Relaxed structures: P4mm BaTiO3(100) on I-42d AgInTe2(001)

5 cells of BaTiO3(100) on 2 of AgInTe2(001), with [02-1] along [110]; the film is strained by +3.3% and +1.8% in the plane and −1.4% along its normal. The learned potential PET-MAD placed the film on the substrate, for up to three pairs of terminations. DFT then relaxed up to 6 Å on each side of the interface, with the rest of the substrate held and the rest of the film rigid, and the same atoms of each slab alone.

The interface (14 Ag, 25 Ba, 14 In, 75 O, 28 Te and 25 Ti atoms), relaxed in r2SCAN+rVV10:
181
Lattice="6.4964 6.4964 0 -6.4964 6.4964 0 0 0 56" pbc="T T F"
Te -1.902 5.431 7.547
Te 4.595 5.431 7.547
Ag -2.347 3.596 9.411
Ag -2.347 10.092 9.411
In -0.509 6.089 9.708
In 5.988 6.089 9.708
Te 1.646 4.731 10.852
Te 1.646 11.228 10.852
Te -1.735 8.142 11.17
Te 4.761 8.142 11.17
In 0.046 3.262 12.64
Ag -3.434 6.338 12.609
Ag 3.062 6.338 12.609
In 0.046 9.759 12.64
Te -1.624 4.9 14.204
Te 4.872 4.9 14.204
Te -4.872 8.093 14.204
Te 1.624 8.093 14.204
Ag 0 0 15.791
In -3.248 3.248 15.791
In 3.248 3.248 15.791
Ag 0 6.496 15.791
Te -1.596 1.624 17.377
Te 1.596 4.872 17.377
Te -1.596 8.12 17.377
Te 1.596 11.369 17.377
Ag 0 3.248 18.963
In -3.248 6.496 18.963
In 3.248 6.496 18.963
Ag 0 9.745 18.963
Te 1.624 1.652 20.55
Te -1.624 4.845 20.55
Te 1.624 8.148 20.55
Te -1.624 11.341 20.55
In 0 0 22.136
Ag -3.248 3.248 22.136
Ag 3.248 3.248 22.136
In 0 6.496 22.136
Te -4.845 4.872 23.722
Te 1.652 4.872 23.722
Te -1.652 8.12 23.722
Te 4.845 8.12 23.722
Ag 3.683 6.097 25.197
Ag -3.586 6.852 25.342
In 0.167 3.117 25.392
In -0.084 9.814 25.362
Te -2.328 4.309 26.168
Te 1.883 7.95 26.511
Te 1.962 2.147 27.222
Te -1.51 11.265 27.239
Ag -5.885 6.364 27.536
Ag -1.577 6.52 27.561
Te 1.087 5.969 28.27
Te -3.747 4.704 28.637
In 3.846 8.395 28.588
In -1.565 8.616 29.181
O 0.29 8.811 30.674
O -2.204 10.078 30.734
O 5.681 6.251 30.934
Ti 1.138 7.162 30.885
O -3.315 7.504 30.9
O 2.858 7.645 30.872
Ti -1.183 1.93 31.021
O 0.583 2.366 30.958
Ti 2.405 3.221 31.032
O -1.934 3.548 31.031
O -4.889 4.917 30.958
O 1.809 4.881 31.004
Ti -2.602 5.845 30.97
O -0.867 6.267 30.964
Ti -0.164 11.067 31.004
Ba -0.124 4.482 32.847
Ba 3.729 5.785 32.763
Ba -5.261 6.992 32.818
Ba -1.435 8.342 32.849
Ba 2.501 9.619 32.758
O -0.257 10.804 32.834
O -1.429 1.662 32.89
O 2.485 3.022 32.863
O -2.785 5.601 32.872
O 1.079 6.987 32.853
Ti -1.35 1.939 34.826
O 0.439 2.4 34.819
O -2.072 3.634 34.809
O 1.828 4.945 34.811
O -4.796 4.982 34.8
Ti -2.666 5.832 34.827
O 5.72 6.232 34.829
O -0.886 6.3 34.824
Ti 1.225 7.166 34.805
O -3.376 7.535 34.819
O 3.013 7.599 34.802
O 0.51 8.862 34.825
O -2.181 10.195 34.838
Ti -0.082 11.033 34.849
Ti 2.53 3.253 34.856
O -1.471 1.724 36.77
O 2.427 3.024 36.77
Ba -0.119 4.457 36.77
O -2.77 5.622 36.77
Ba 3.779 5.757 36.77
O 1.128 6.921 36.77
Ba -5.316 7.056 36.77
Ba -1.419 8.355 36.77
Ba 2.479 9.655 36.77
O -0.171 10.819 36.77
Ti -1.372 1.95 38.731
O 0.421 2.399 38.731
Ti 2.526 3.249 38.731
O -2.077 3.634 38.73
O 1.821 4.934 38.73
O -4.776 4.997 38.731
Ti -2.672 5.847 38.731
O 5.719 6.233 38.73
O -0.878 6.296 38.731
Ti 1.226 7.147 38.731
O -3.376 7.532 38.73
O 3.02 7.596 38.731
O 0.522 8.832 38.73
O -2.178 10.194 38.731
Ti -0.073 11.044 38.731
O -1.471 1.724 40.691
O 2.427 3.024 40.691
Ba -0.119 4.457 40.691
O -2.77 5.622 40.691
Ba 3.779 5.757 40.691
O 1.128 6.921 40.691
Ba -5.316 7.056 40.691
Ba -1.419 8.355 40.691
Ba 2.479 9.655 40.691
O -0.171 10.819 40.691
Ti -1.372 1.95 42.652
O 0.421 2.399 42.652
Ti 2.526 3.249 42.652
O -2.077 3.634 42.651
O 1.821 4.934 42.651
O -4.776 4.997 42.652
Ti -2.672 5.847 42.652
O 5.719 6.233 42.651
O -0.878 6.296 42.652
Ti 1.226 7.147 42.652
O -3.376 7.532 42.651
O 3.02 7.596 42.652
O 0.522 8.832 42.651
O -2.178 10.194 42.652
Ti -0.073 11.044 42.652
O -1.475 1.722 44.594
O 2.422 3.022 44.594
Ba -0.114 4.458 44.585
O -2.775 5.62 44.594
Ba 3.784 5.758 44.585
O 1.123 6.919 44.594
Ba -5.311 7.057 44.585
Ba -1.413 8.356 44.585
Ba 2.485 9.655 44.585
O -0.176 10.817 44.594
Ti -1.379 1.925 46.603
O 0.439 2.42 46.588
Ti 2.518 3.224 46.603
O -2.072 3.673 46.587
O -4.758 5.018 46.588
O 1.826 4.972 46.587
Ti -2.679 5.823 46.603
O -0.86 6.317 46.588
O 5.724 6.272 46.587
Ti 1.219 7.122 46.603
O -3.371 7.571 46.587
O 3.038 7.617 46.588
O 0.526 8.87 46.587
O -2.159 10.215 46.588
Ti -0.08 11.02 46.603
Ba -0.102 4.476 48.4
Ba 3.795 5.776 48.4
Ba -5.3 7.075 48.4
Ba -1.402 8.374 48.4
Ba 2.496 9.674 48.4
O -1.482 1.712 48.467
O 2.415 3.011 48.467
O -2.782 5.61 48.467
O 1.116 6.909 48.467
O -0.183 10.807 48.467

The strained slab of P4mm BaTiO3(100) alone (25 Ba, 75 O and 25 Ti atoms), relaxed in r2SCAN+rVV10:
125
Lattice="6.4964 6.4964 0 -6.4964 6.4964 0 0 0 30.72" pbc="T T F"
O 0.383 2.356 6.584
O -2.092 3.593 6.584
O 1.806 4.892 6.584
O -4.814 4.954 6.584
O 5.704 6.191 6.584
O -0.916 6.253 6.584
O -3.391 7.491 6.584
O 2.982 7.553 6.584
O 0.507 8.79 6.584
O -2.215 10.151 6.584
Ti -1.366 1.951 6.692
Ti 2.532 3.25 6.692
Ti -2.665 5.848 6.692
Ti 1.233 7.148 6.692
Ti -0.067 11.046 6.692
Ba -0.114 4.454 8.44
Ba 3.784 5.754 8.44
Ba -5.311 7.053 8.44
Ba -1.413 8.352 8.44
Ba 2.485 9.651 8.44
O -1.471 1.741 8.539
O 2.427 3.04 8.539
O -2.77 5.639 8.539
O 1.128 6.938 8.539
O -0.171 10.836 8.539
Ti -1.357 1.97 10.515
O 0.423 2.415 10.498
Ti 2.541 3.27 10.515
O -2.07 3.66 10.499
O -4.774 5.013 10.498
O 1.828 4.959 10.499
Ti -2.656 5.868 10.515
O -0.876 6.312 10.498
O 5.726 6.258 10.499
Ti 1.241 7.168 10.515
O -3.369 7.558 10.499
O 3.022 7.612 10.498
O 0.529 8.857 10.499
O -2.175 10.21 10.498
Ti -0.058 11.065 10.515
O -1.463 1.743 12.448
O 2.435 3.042 12.448
Ba -0.112 4.476 12.448
O -2.762 5.641 12.448
Ba 3.786 5.775 12.448
O 1.136 6.94 12.448
Ba -5.309 7.075 12.448
Ba -1.411 8.374 12.448
Ba 2.487 9.673 12.448
O -0.164 10.838 12.448
Ti -1.365 1.968 14.409
O 0.429 2.417 14.409
Ti 2.533 3.268 14.409
O -2.069 3.653 14.408
O -4.768 5.016 14.409
O 1.829 4.952 14.408
Ti -2.664 5.866 14.409
O -0.871 6.315 14.409
O 5.726 6.252 14.408
Ti 1.234 7.165 14.409
O -3.369 7.551 14.408
O 3.027 7.614 14.409
O 0.529 8.85 14.408
O -2.17 10.213 14.409
Ti -0.065 11.063 14.409
O -1.463 1.743 16.369
O 2.435 3.042 16.369
Ba -0.112 4.476 16.368
O -2.762 5.641 16.369
Ba 3.786 5.775 16.368
O 1.136 6.94 16.369
Ba -5.309 7.075 16.368
Ba -1.411 8.374 16.368
Ba 2.487 9.673 16.368
O -0.164 10.838 16.369
Ti -1.365 1.968 18.33
O 0.429 2.417 18.329
Ti 2.533 3.268 18.33
O -2.069 3.653 18.329
O -4.768 5.016 18.329
O 1.829 4.952 18.329
Ti -2.664 5.866 18.33
O -0.871 6.315 18.329
O 5.726 6.252 18.329
Ti 1.234 7.165 18.33
O -3.369 7.551 18.329
O 3.027 7.614 18.329
O 0.529 8.85 18.329
O -2.17 10.213 18.329
Ti -0.065 11.063 18.33
O -1.468 1.741 20.272
O 2.43 3.04 20.272
Ba -0.106 4.477 20.263
O -2.767 5.639 20.272
Ba 3.792 5.776 20.263
O 1.131 6.938 20.272
Ba -5.303 7.076 20.263
Ba -1.405 8.375 20.263
Ba 2.493 9.674 20.263
O -0.168 10.836 20.272
Ti -1.372 1.943 22.281
O 0.447 2.438 22.266
Ti 2.526 3.243 22.281
O -2.064 3.692 22.265
O -4.75 5.037 22.266
O 1.833 4.991 22.265
Ti -2.671 5.841 22.281
O -0.852 6.336 22.266
O 5.731 6.29 22.265
Ti 1.227 7.141 22.281
O -3.364 7.59 22.265
O 3.046 7.635 22.266
O 0.534 8.889 22.265
O -2.151 10.234 22.266
Ti -0.072 11.038 22.281
O -1.475 1.73 24.145
O 2.423 3.03 24.145
Ba -0.095 4.495 24.078
O -2.774 5.628 24.145
Ba 3.803 5.794 24.078
O 1.124 6.928 24.145
Ba -5.292 7.093 24.078
Ba -1.394 8.393 24.078
Ba 2.504 9.692 24.078
O -0.175 10.825 24.145

The interface (14 Ag, 25 Ba, 14 In, 75 O, 28 Te and 25 Ti atoms), relaxed in r2SCAN+rVV10:
181
Lattice="6.4964 6.4964 0 -6.4964 6.4964 0 0 0 57.6" pbc="T T F"
Te -1.902 5.431 7.215
Te 4.595 5.431 7.215
Ag -2.347 3.596 9.078
Ag -2.347 10.092 9.078
In -0.509 6.089 9.376
In 5.988 6.089 9.376
Te 1.646 4.731 10.519
Te 1.646 11.228 10.519
Te -1.735 8.142 10.838
Te 4.761 8.142 10.838
In 0.046 3.262 12.308
Ag -3.434 6.338 12.277
Ag 3.062 6.338 12.277
In 0.046 9.759 12.308
Te -1.624 4.9 13.872
Te 4.872 4.9 13.872
Te -4.872 8.093 13.872
Te 1.624 8.093 13.872
Ag 0 0 15.458
In -3.248 3.248 15.458
In 3.248 3.248 15.458
Ag 0 6.496 15.458
Te -1.596 1.624 17.045
Te 1.596 4.872 17.045
Te -1.596 8.12 17.045
Te 1.596 11.369 17.045
Ag 0 3.248 18.631
In -3.248 6.496 18.631
In 3.248 6.496 18.631
Ag 0 9.745 18.631
Te 1.624 1.652 20.217
Te -1.624 4.845 20.217
Te 1.624 8.148 20.217
Te -1.624 11.341 20.217
In 0 0 21.804
Ag -3.248 3.248 21.804
Ag 3.248 3.248 21.804
In 0 6.496 21.804
Te -4.845 4.872 23.39
Te 1.652 4.872 23.39
Te -1.652 8.12 23.39
Te 4.845 8.12 23.39
In 0.064 9.64 24.945
In -0.039 3.257 24.993
Ag -3.154 6.425 25.046
Ag 3.221 6.517 24.984
Te -1.442 11.492 26.427
Te -4.818 8.151 26.617
Te 1.701 8.155 26.617
Te -1.494 4.914 26.733
In 2.847 3.935 27.729
In -4.057 4.138 27.928
Ag 0.702 5.924 28.044
Ag -6.032 6.153 28.145
Te 2.623 5.45 29.953
Te 1.037 11.172 30.458
O 0.586 11.228 32.531
Ba -0.739 0.764 32.707
O 2.025 2.098 32.738
O -1.864 3.402 32.731
Ba 0.552 4.601 32.738
Ba -3.251 5.99 32.735
O 3.341 6.054 32.746
O -0.596 7.306 32.731
Ba 1.872 8.47 32.7
Ba -2.024 9.85 32.707
O -3.87 4.034 34.536
Ti 1.814 1.995 34.564
O 0.066 2.684 34.61
Ti -2.109 3.312 34.56
O 2.627 4.093 34.596
O 5.304 5.312 34.584
O -1.284 5.396 34.616
Ti 3.099 5.906 34.593
O -5.165 6.648 34.568
O 1.359 6.601 34.607
Ti -0.779 7.203 34.577
O -2.522 7.918 34.615
O 3.902 8.002 34.611
O 0.058 9.323 34.566
Ti 0.538 11.121 34.667
O 0.702 11.191 36.546
Ba -0.725 0.779 36.586
O 2.008 2.092 36.597
O -1.909 3.413 36.589
Ba 0.573 4.634 36.59
Ba -3.292 5.957 36.593
O 3.32 6.003 36.588
O -0.581 7.32 36.598
Ba 1.891 8.525 36.591
Ba -2.038 9.829 36.587
Ti 1.783 2.004 38.533
O 0.098 2.708 38.532
Ti -2.115 3.303 38.533
O -3.8 4.008 38.532
O 2.633 4.108 38.532
O 5.295 5.307 38.532
O -1.265 5.408 38.532
Ti 3.082 5.902 38.533
O 1.398 6.606 38.532
O -5.162 6.707 38.532
Ti -0.815 7.201 38.533
O -2.5 7.906 38.532
O 3.932 8.006 38.532
O 0.035 9.306 38.532
Ti 0.484 11.099 38.533
Ba -0.725 0.751 40.492
O 2.008 2.102 40.492
O -1.89 3.401 40.492
Ba 0.574 4.649 40.492
Ba -3.323 5.948 40.492
O 3.307 6 40.492
O -0.59 7.299 40.492
Ba 1.874 8.546 40.492
Ba -2.024 9.846 40.492
O 0.709 11.197 40.492
Ti 1.783 2.004 42.454
O 0.098 2.708 42.452
Ti -2.115 3.303 42.454
O -3.8 4.008 42.452
O 2.633 4.108 42.453
O 5.295 5.307 42.452
O -1.265 5.408 42.453
Ti 3.082 5.902 42.454
O 1.398 6.606 42.452
O -5.162 6.707 42.453
Ti -0.815 7.201 42.454
O -2.5 7.906 42.452
O 3.932 8.006 42.453
O 0.035 9.306 42.453
Ti 0.484 11.099 42.454
Ba -0.725 0.751 44.413
O 2.008 2.102 44.413
O -1.89 3.401 44.413
Ba 0.574 4.649 44.413
Ba -3.323 5.948 44.413
O 3.307 6 44.413
O -0.59 7.299 44.413
Ba 1.874 8.546 44.413
Ba -2.024 9.846 44.413
O 0.709 11.197 44.413
Ti 1.78 1.998 46.347
Ti -2.117 3.297 46.347
Ti 3.08 5.896 46.347
Ti -0.818 7.195 46.347
Ti 0.481 11.093 46.347
O 0.097 2.708 46.361
O -3.801 4.008 46.361
O 2.638 4.117 46.364
O 5.294 5.307 46.361
O -1.26 5.416 46.364
O 1.396 6.606 46.361
O -5.158 6.715 46.364
O -2.502 7.905 46.361
O 3.937 8.014 46.364
O 0.039 9.314 46.364
O 2.008 2.11 48.317
O -1.89 3.409 48.317
O 3.307 6.008 48.317
O -0.591 7.307 48.317
O 0.709 11.205 48.317
Ba -0.71 0.752 48.42
Ba 0.589 4.65 48.42
Ba -3.308 5.949 48.42
Ba 1.889 8.548 48.42
Ba -2.009 9.847 48.42
Ti 1.798 2.005 50.171
Ti -2.1 3.304 50.171
Ti 3.097 5.903 50.171
Ti -0.8 7.202 50.171
Ti 0.499 11.1 50.171
O 0.157 2.727 50.282
O -3.741 4.026 50.282
O 2.691 4.155 50.284
O -1.207 5.455 50.284
O 1.457 6.625 50.282
O -5.105 6.754 50.284
O -2.441 7.924 50.282
O 3.99 8.053 50.284
O 0.092 9.353 50.284
O -1.142 11.822 50.282

The strained slab of P4mm BaTiO3(100) alone (25 Ba, 75 O and 25 Ti atoms), relaxed in r2SCAN+rVV10:
125
Lattice="6.4964 6.4964 0 -6.4964 6.4964 0 0 0 30.72" pbc="T T F"
Ba -0.711 0.752 6.644
O 2.044 2.131 6.572
O -1.854 3.428 6.572
Ba 0.591 4.649 6.643
Ba -3.308 5.949 6.643
O 3.345 6.026 6.573
O -0.554 7.325 6.573
Ba 1.889 8.547 6.644
Ba -2.008 9.85 6.644
O 0.745 11.222 6.572
Ti 1.838 2.026 8.439
Ti -2.059 3.326 8.44
Ti 3.137 5.924 8.441
Ti -0.761 7.223 8.44
Ti 0.539 11.121 8.44
O 0.089 2.723 8.458
O -3.809 4.022 8.458
O 2.646 4.107 8.459
O 5.287 5.321 8.459
O -1.253 5.405 8.458
O 1.389 6.621 8.459
O -5.15 6.705 8.457
O -2.51 7.92 8.458
O 3.945 8.005 8.458
O 0.047 9.303 8.458
O 2.037 2.122 10.446
O -1.861 3.422 10.446
O 3.336 6.02 10.445
O -0.562 7.319 10.446
O 0.738 11.217 10.446
Ba -0.691 0.764 10.465
Ba 0.607 4.661 10.465
Ba -3.29 5.961 10.465
Ba 1.907 8.56 10.465
Ba -1.991 9.858 10.465
Ti 1.812 2.021 12.394
O 0.127 2.725 12.393
Ti -2.086 3.32 12.394
O -3.771 4.025 12.393
O 2.662 4.125 12.394
O 5.324 5.324 12.393
O -1.236 5.425 12.394
Ti 3.111 5.919 12.394
O 1.426 6.623 12.393
O -5.133 6.724 12.394
Ti -0.787 7.218 12.394
O -2.471 7.923 12.393
O 3.962 8.023 12.394
O 0.064 9.322 12.394
Ti 0.513 11.116 12.394
Ba -0.696 0.768 14.353
O 2.037 2.119 14.353
O -1.861 3.418 14.353
Ba 0.604 4.666 14.353
Ba -3.294 5.965 14.353
O 3.337 6.017 14.353
O -0.561 7.316 14.353
Ba 1.903 8.563 14.353
Ba -1.995 9.863 14.353
O 0.738 11.214 14.353
Ti 1.812 2.021 16.315
O 0.127 2.725 16.314
Ti -2.086 3.32 16.315
O -3.771 4.025 16.314
O 2.662 4.125 16.314
O 5.324 5.324 16.314
O -1.236 5.425 16.314
Ti 3.111 5.919 16.315
O 1.426 6.623 16.314
O -5.133 6.724 16.314
Ti -0.787 7.218 16.315
O -2.471 7.923 16.314
O 3.962 8.023 16.314
O 0.064 9.322 16.314
Ti 0.513 11.116 16.315
Ba -0.696 0.768 18.274
O 2.037 2.119 18.274
O -1.861 3.418 18.274
Ba 0.604 4.666 18.274
Ba -3.294 5.965 18.274
O 3.337 6.017 18.274
O -0.561 7.316 18.274
Ba 1.903 8.563 18.274
Ba -1.995 9.863 18.274
O 0.738 11.214 18.274
Ti 1.81 2.015 20.208
O 0.126 2.725 20.223
Ti -2.088 3.314 20.208
O -3.772 4.024 20.223
O 2.667 4.133 20.225
O 5.323 5.324 20.223
O -1.231 5.433 20.225
Ti 3.109 5.913 20.208
O 1.425 6.623 20.223
O -5.129 6.732 20.225
Ti -0.789 7.212 20.208
O -2.473 7.922 20.223
O 3.966 8.031 20.225
O 0.068 9.331 20.225
Ti 0.51 11.11 20.208
O 2.037 2.127 22.179
O -1.861 3.426 22.179
O 3.336 6.025 22.179
O -0.562 7.324 22.179
O 0.738 11.222 22.179
Ba -0.681 0.769 22.281
Ba 0.618 4.667 22.281
Ba -3.279 5.966 22.281
Ba 1.918 8.565 22.281
Ba -1.98 9.864 22.281
Ti 1.827 2.022 24.032
Ti -2.071 3.321 24.032
Ti 3.127 5.92 24.032
Ti -0.771 7.219 24.032
Ti 0.528 11.117 24.032
O 0.186 2.744 24.143
O -3.711 4.043 24.143
O 2.72 4.172 24.145
O -1.178 5.472 24.145
O 1.486 6.642 24.143
O -5.076 6.771 24.145
O -2.412 7.941 24.143
O 4.019 8.07 24.145
O 0.121 9.37 24.145
O -1.113 11.839 24.143
